Relaxed structures from a DFT study of an O vacancy in amorphous In-Ga oxide (In:Ga = 1:1)

They can include metastable forms and reference structures, such as a clean host or a free molecule. Learned potentials proposed many of the starting structures, and made any amorphous part.

A periodic cell (Ga36In36O107), relaxed in HSE06:
179
Lattice="13.2129 0 0 0 13.2129 0 0 0 13.2129" pbc="T T T"
O 5.754 0.2 0.21
Ga -0.001 5.12 0.235
O 2.76 7.887 0.182
In 8.124 8.375 0.162
O 1.925 10.985 0.183
O 13.022 3.307 0.337
O 8.93 12.094 0.269
Ga 12.571 13.095 0.346
In 4.639 2.099 0.526
O 2.713 0.954 0.6
O 6.295 3.591 0.597
O 9.992 7.532 0.818
O 11.304 1.131 0.868
Ga 2.877 6.23 0.951
In 13.138 10.193 0.983
O 6.679 7.236 1.147
In 10.036 5.45 1.213
In 3.103 9.606 1.284
O 1.243 5.67 1.525
Ga 2.369 12.542 1.545
Ga 6.751 0.219 1.74
O 8.299 1.349 1.747
O 3.462 3.451 1.706
O 0.446 12.453 1.753
O 4.483 5.98 1.87
O 8.743 9.596 1.862
Ga 8.93 11.406 1.955
In 12.07 2.75 2.185
O 3.761 11.462 2.151
O 8.32 5.049 2.298
In 1.922 2.264 2.376
In 7.346 3.223 2.402
Ga 10.179 8.567 2.395
O 1.277 9.393 2.424
O 11.445 4.738 2.525
O 11.659 9.618 2.511
O 5.623 1.46 2.557
Ga 5.527 7.422 2.566
O 4.468 8.865 2.654
O 7.364 12.092 2.825
O 10.226 12.242 2.984
Ga 4.158 4.328 3.212
O 2.499 0.383 3.284
Ga 1.125 5.366 3.353
O 0.627 3.616 3.584
O 9.913 7.206 3.562
In 0.175 0.448 3.66
In 9.31 0.784 3.663
O 5.931 4.172 3.69
O 10.915 2.081 3.815
In 4.739 10.643 3.759
O 2.885 5.513 3.925
In 8.153 6.118 4.047
O 0.038 6.616 4.077
In 4.386 0.938 4.185
O 6.35 7.102 4.176
In 0.612 8.658 4.209
In 11.281 10.822 4.228
O 8.346 2.681 4.264
O 3.43 2.808 4.306
In 11.347 5.934 4.444
O 6.456 9.828 4.57
O 9.368 10.39 4.814
O 12.849 12.044 4.783
O 5.259 12.454 5.046
In 7.498 11.563 5.067
Ga 10.199 3.174 5.181
O 9.542 4.988 5.151
O 11.994 8.985 5.198
O 2.312 7.704 5.265
O 8.56 0.037 5.477
Ga 0.347 3.256 5.528
In 6.779 3.413 5.456
O 0.242 1.435 5.57
O 11.917 4.172 5.578
Ga 6.475 8.34 5.628
O 3.858 10.34 5.582
Ga 2.762 5.975 5.825
O 1.128 10.044 5.867
O 8.292 7.87 6.009
O 5.196 2.126 6.059
Ga 3.577 3.229 6.134
O 1.838 4.231 6.074
O 4.378 4.969 6.335
Ga 2.683 9.178 6.261
Ga 0.793 11.784 6.263
O 7.221 5.275 6.367
Ga 9.074 9.516 6.372
O 10.365 1.898 6.593
Ga 4.243 11.865 6.647
O 2.443 12.631 6.628
O 11.178 6.716 6.753
O 7.658 10.515 6.944
O 7.586 2.281 7.02
Ga 11.902 8.443 6.955
O 5.454 7.714 7.055
Ga 8.928 0.713 7.223
In 9.062 6.281 7.165
In 12.231 1.159 7.331
Ga 5.717 5.884 7.28
O 10.51 9.595 7.528
O 2.353 6.171 7.642
Ga 5.993 1.276 7.652
O 13.145 3.116 7.654
In 11.803 4.751 7.709
O 13.015 12.427 7.654
O 4.539 0.169 7.82
O 2.957 2.519 7.761
Ga 2.774 0.675 8.037
O 9.801 4.547 7.999
O 2.893 8.773 8.011
O 4.941 10.802 8.005
O 7.295 13.155 8.121
O 13.172 8.538 8.247
O 10.224 12.806 8.166
In 1.712 4.203 8.357
Ga 1.495 7.523 8.481
In 8.135 3.476 8.594
Ga 4.59 9.127 8.666
Ga 10.339 11.054 8.722
In 6.873 11.134 8.818
O 6.246 5.089 8.915
O 0.122 5.588 8.852
O 8.333 6.986 9.025
O 9.024 1.675 9.145
O 6.177 2.231 9.33
O 1.881 0.345 9.559
O 12.193 1.062 9.551
O 6.23 9.139 9.619
O 8.807 10.535 9.61
In 0.093 12.439 9.781
Ga 10.437 0.825 9.924
O 3.172 4.686 9.905
In 4.984 3.712 10.127
O 11.604 10.949 10.082
In 7.499 0.683 10.303
Ga 7.497 5.86 10.31
O 1.373 7.559 10.323
In 8.366 8.637 10.364
O 1.064 10.723 10.395
O 8.551 4.25 10.483
In 12.945 9.136 10.46
O 3.784 9.192 10.473
Ga 12.858 5.897 10.609
O 11.791 4.314 10.711
O 11.752 7.362 10.685
O 6.438 12.206 10.684
O 1.394 2.813 10.98
O 9.533 12.954 11.091
Ga 10.151 3.931 11.355
In 3.087 7.305 11.39
O 10.59 2.107 11.503
In 12.681 2.416 11.541
O 6.307 4.702 11.497
Ga 5.542 9.134 11.466
In 2.788 10.811 11.45
O 3.688 12.664 11.468
In 2.378 1.029 11.561
Ga 2.469 4.176 11.571
O 8.025 6.927 11.702
O 5.138 7.326 11.733
O 3.93 2.685 11.789
O 0.956 5.396 11.871
O 9.903 9.062 11.904
In 10.134 11.116 11.911
O 0.256 0.447 12.012
O 7.777 1.784 12.048
O 7.245 9.581 12.014
Ga 5.335 12.148 12.148
Ga 7.545 3.555 12.363
Ga 11.241 7.77 12.488
O 3.48 5.386 12.609
O 12.732 8.857 12.648
O 4.7 10.439 12.596
O 9.25 4.104 12.984
In 9.459 0.908 13.061
In 5.659 5.847 13.142
O 11.657 5.96 13.063
O 11.802 11.498 13.137

A periodic cell (Ga36In36O107), relaxed in r2SCAN:
179
Lattice="13.2129 0 0 0 13.2129 0 0 0 13.2129" pbc="T T T"
O 11.835 11.615 0.019
O 2.744 7.869 0.13
In 8.118 8.38 0.118
O 1.957 10.998 0.13
O 5.767 0.182 0.215
Ga 13.202 5.178 0.197
O 12.857 3.404 0.275
O 8.875 12.051 0.283
In 4.651 2.083 0.512
Ga 12.624 0.01 0.596
O 2.761 0.931 0.641
O 6.275 3.598 0.639
O 9.966 7.546 0.807
O 11.153 1.154 0.883
Ga 2.88 6.236 0.945
In 13.155 10.208 0.984
O 6.732 7.19 1.148
In 10.015 5.479 1.199
In 3.14 9.603 1.208
O 1.243 5.64 1.512
Ga 2.371 12.499 1.514
O 3.523 3.49 1.695
Ga 6.744 0.194 1.752
O 8.278 1.343 1.76
O 4.491 5.993 1.877
O 8.704 9.579 1.88
O 0.499 12.18 1.898
Ga 8.933 11.382 1.972
O 0.19 1.395 2.092
In 11.896 2.818 2.101
O 3.792 11.482 2.121
O 8.331 4.989 2.305
In 2.032 2.297 2.419
Ga 10.149 8.554 2.395
O 1.32 9.309 2.378
In 7.319 3.181 2.458
Ga 5.547 7.44 2.535
O 11.661 9.565 2.505
O 5.633 1.46 2.578
O 11.398 4.798 2.578
O 4.499 8.886 2.596
O 7.381 12.099 2.861
O 10.26 12.213 2.976
Ga 4.207 4.381 3.206
O 2.491 0.388 3.35
Ga 1.104 5.299 3.336
In 9.324 0.757 3.638
O 0.629 3.545 3.572
O 9.863 7.194 3.566
O 5.966 4.212 3.745
In 4.735 10.648 3.737
In 0.349 0.198 3.787
O 10.929 2.059 3.82
O 2.866 5.484 3.904
In 8.094 6.099 4.025
O 0.065 6.557 4.115
In 4.422 0.947 4.233
O 6.308 7.115 4.176
In 0.631 8.61 4.168
In 11.265 10.753 4.233
O 8.363 2.683 4.317
O 3.459 2.816 4.298
In 11.33 5.994 4.495
O 6.453 9.84 4.552
O 9.338 10.396 4.815
O 12.771 11.962 4.957
O 5.272 12.444 5.05
Ga 10.194 3.179 5.117
In 7.469 11.594 5.079
O 9.482 5 5.232
O 2.368 7.694 5.206
O 11.974 8.877 5.154
O 8.562 0.071 5.484
O 0.187 1.393 5.534
Ga 0.306 3.226 5.516
In 6.815 3.474 5.555
O 11.881 4.171 5.564
Ga 6.46 8.364 5.616
O 3.83 10.355 5.56
Ga 2.739 5.959 5.793
O 1.099 9.96 5.892
O 8.271 7.913 6.003
O 5.228 2.152 6.075
Ga 3.568 3.235 6.138
O 1.811 4.206 6.064
Ga 2.702 9.145 6.24
O 4.368 4.975 6.312
O 7.162 5.386 6.395
Ga 9.056 9.548 6.394
Ga 0.767 11.665 6.401
O 10.307 2.014 6.678
O 11.144 6.702 6.746
Ga 4.23 11.851 6.656
O 2.397 12.583 6.668
Ga 11.899 8.435 6.939
O 5.39 7.791 7.04
O 7.638 10.556 6.951
In 9.034 6.285 7.108
Ga 8.883 0.682 7.243
O 7.623 2.441 7.177
Ga 5.633 5.948 7.322
In 12.204 1.091 7.351
O 10.535 9.62 7.504
O 13.115 3.066 7.626
O 2.358 6.171 7.614
Ga 5.961 1.356 7.698
O 4.525 0.173 7.761
O 2.948 2.51 7.762
In 11.719 4.7 7.76
O 13.001 12.375 7.756
O 2.88 8.788 8.002
O 4.932 10.795 8.015
Ga 2.77 0.658 8.062
O 10.261 12.814 8.093
O 7.268 13.203 8.105
In 9.113 3.511 8.241
O 13.162 8.542 8.232
In 1.687 4.188 8.358
Ga 1.495 7.527 8.447
Ga 4.632 9.071 8.598
Ga 10.367 11.075 8.717
O 0.102 5.588 8.791
In 6.868 11.152 8.841
O 5.994 5.367 9.028
O 8.42 6.95 8.958
O 9.064 1.652 9.15
O 5.909 2.101 9.415
O 1.876 0.35 9.593
O 12.195 1.064 9.599
O 6.268 9.109 9.581
O 8.82 10.532 9.559
O 3.123 4.739 9.924
In 0.091 12.451 9.889
Ga 10.444 0.831 10.006
In 4.979 3.778 10.094
O 11.604 10.963 10.114
O 8.672 4.281 10.191
Ga 7.507 5.801 10.207
In 7.406 0.802 10.259
O 1.352 7.539 10.291
In 8.387 8.627 10.318
O 3.816 9.139 10.431
In 12.951 9.136 10.438
O 1.092 10.707 10.357
O 11.777 4.344 10.643
Ga 12.875 5.922 10.562
O 11.739 7.371 10.655
O 6.476 12.229 10.686
O 1.368 2.819 10.959
O 9.536 12.929 11.112
Ga 10.122 3.987 11.304
In 3.098 7.234 11.333
Ga 5.549 9.095 11.425
In 2.831 10.794 11.394
O 10.55 2.152 11.495
O 6.394 4.646 11.481
O 3.716 12.669 11.459
In 2.38 1.033 11.595
In 12.655 2.426 11.565
Ga 2.461 4.158 11.584
O 8.033 6.914 11.605
O 5.151 7.299 11.746
O 3.9 2.702 11.808
O 0.964 5.426 11.849
O 9.898 9.078 11.902
O 7.238 9.591 11.975
In 10.216 11.129 11.977
O 0.27 0.488 12.149
O 7.749 1.78 12.061
Ga 5.36 12.132 12.139
Ga 7.522 3.524 12.437
Ga 11.229 7.79 12.465
O 3.495 5.36 12.62
O 12.707 8.901 12.623
O 4.709 10.412 12.575
O 9.206 4.186 12.912
In 9.41 0.86 13.04
O 11.635 6.003 13.047
In 5.679 5.813 13.126

A periodic cell (Ga36In36O107), relaxed in HSE06:
179
Lattice="13.2129 0 0 0 13.2129 0 0 0 13.2129" pbc="T T T"
O 11.841 11.619 0.043
In 8.115 8.383 0.112
O 5.767 0.208 0.21
Ga 0.004 5.178 0.199
O 2.741 7.863 0.18
O 1.973 10.969 0.159
O 12.836 3.418 0.305
O 8.896 12.04 0.287
In 4.638 2.088 0.508
Ga 12.628 0.017 0.606
O 2.766 0.925 0.654
O 6.273 3.561 0.654
O 9.939 7.533 0.803
O 11.152 1.16 0.879
Ga 2.898 6.202 0.935
In 13.136 10.218 1.005
O 6.728 7.191 1.122
In 10.023 5.466 1.176
In 3.076 9.573 1.296
O 1.266 5.62 1.511
Ga 2.379 12.494 1.513
O 3.515 3.482 1.703
Ga 6.734 0.199 1.754
O 8.271 1.333 1.774
O 4.51 5.978 1.853
O 8.694 9.572 1.873
O 0.513 12.191 1.892
Ga 8.912 11.375 1.974
O 0.184 1.397 2.116
In 11.89 2.811 2.111
O 3.756 11.449 2.162
O 8.336 4.97 2.277
In 2.028 2.289 2.417
Ga 10.136 8.546 2.384
O 1.267 9.307 2.414
In 7.313 3.173 2.467
Ga 5.553 7.427 2.517
O 11.625 9.58 2.498
O 5.625 1.452 2.586
O 11.358 4.775 2.584
O 4.512 8.876 2.608
O 7.346 12.075 2.842
O 10.223 12.207 2.991
Ga 4.214 4.362 3.21
Ga 1.128 5.3 3.337
O 2.497 0.404 3.357
In 9.322 0.761 3.635
O 0.645 3.55 3.568
O 9.878 7.192 3.566
In 4.758 10.643 3.741
In 0.375 0.192 3.789
O 10.908 2.063 3.812
O 5.971 4.2 3.754
O 2.887 5.484 3.903
In 8.128 6.083 3.979
O 0.064 6.548 4.1
O 6.362 7.111 4.138
In 4.428 0.953 4.231
In 0.628 8.594 4.208
In 11.26 10.752 4.225
O 8.36 2.693 4.318
O 3.476 2.814 4.306
In 11.334 5.973 4.472
O 6.451 9.842 4.586
O 9.346 10.397 4.821
O 12.807 11.927 4.912
O 5.265 12.454 5.04
Ga 10.187 3.175 5.116
In 7.484 11.591 5.069
O 9.475 5.005 5.227
O 2.379 7.692 5.2
O 11.987 8.894 5.166
O 8.553 0.077 5.467
O 0.169 1.392 5.515
Ga 0.307 3.224 5.502
O 11.874 4.167 5.545
O 3.822 10.371 5.544
In 6.835 3.482 5.564
Ga 6.472 8.332 5.599
Ga 2.738 5.958 5.796
O 1.112 9.937 5.92
O 1.81 4.21 6.041
O 8.273 7.932 6.023
O 5.245 2.181 6.085
Ga 3.575 3.243 6.138
Ga 2.728 9.141 6.23
O 4.351 4.989 6.347
O 7.167 5.37 6.436
Ga 9.053 9.566 6.404
Ga 0.774 11.652 6.38
Ga 4.232 11.862 6.643
O 10.316 1.99 6.668
O 11.141 6.7 6.736
O 2.394 12.57 6.673
Ga 11.893 8.431 6.946
O 5.405 7.781 7.023
O 7.674 10.618 6.954
In 9.033 6.301 7.096
Ga 8.884 0.669 7.233
O 7.647 2.441 7.174
In 12.216 1.105 7.342
Ga 5.639 5.95 7.341
O 10.534 9.617 7.503
O 13.108 3.072 7.591
O 2.279 6.174 7.595
O 4.519 0.19 7.738
Ga 5.961 1.366 7.69
O 2.904 2.497 7.718
In 11.71 4.702 7.723
O 12.994 12.382 7.712
O 2.911 8.77 7.988
O 4.949 10.813 7.997
O 7.265 0.011 8.101
Ga 2.765 0.658 8.053
O 10.236 12.793 8.109
In 9.135 3.489 8.23
O 13.154 8.53 8.245
In 1.669 4.192 8.321
Ga 1.505 7.555 8.456
Ga 4.626 9.114 8.62
Ga 10.356 11.057 8.73
O 0.063 5.537 8.817
In 6.878 11.174 8.835
O 8.44 6.947 8.955
O 5.982 5.384 9.056
O 9.079 1.644 9.158
O 5.909 2.123 9.4
O 8.806 10.503 9.543
O 1.871 0.353 9.585
O 12.199 1.028 9.574
O 6.255 9.139 9.584
In 0.102 12.431 9.825
O 3.11 4.659 9.873
Ga 10.454 0.789 9.99
In 4.983 3.782 10.108
O 11.616 10.944 10.101
In 7.403 0.844 10.239
O 8.675 4.276 10.157
Ga 7.522 5.793 10.19
O 1.377 7.56 10.293
In 8.375 8.624 10.321
O 3.801 9.187 10.439
O 1.091 10.719 10.392
In 12.963 9.136 10.452
Ga 12.843 5.887 10.575
O 11.765 4.329 10.728
O 11.765 7.372 10.682
O 6.48 12.278 10.662
O 1.348 2.81 11.027
O 9.583 12.896 11.127
Ga 10.093 3.934 11.289
In 3.083 7.315 11.378
Ga 5.552 9.141 11.426
In 2.831 10.823 11.43
O 10.559 2.119 11.484
O 6.401 4.634 11.499
O 3.698 12.699 11.464
In 2.357 1.043 11.599
In 12.641 2.422 11.619
Ga 2.457 4.169 11.554
O 7.995 6.92 11.586
O 3.898 2.712 11.813
O 0.959 5.426 11.844
O 5.122 7.356 11.759
O 9.905 9.077 11.904
O 7.785 1.781 12.047
O 7.253 9.584 11.971
In 10.25 11.115 11.997
Ga 5.362 12.181 12.111
O 0.27 0.508 12.184
Ga 7.513 3.509 12.472
Ga 11.241 7.801 12.477
O 4.738 10.471 12.539
O 3.498 5.387 12.575
O 12.7 8.932 12.632
O 9.2 4.188 12.894
In 9.421 0.832 13.032
In 5.685 5.854 13.079
O 11.669 6.046 13.107
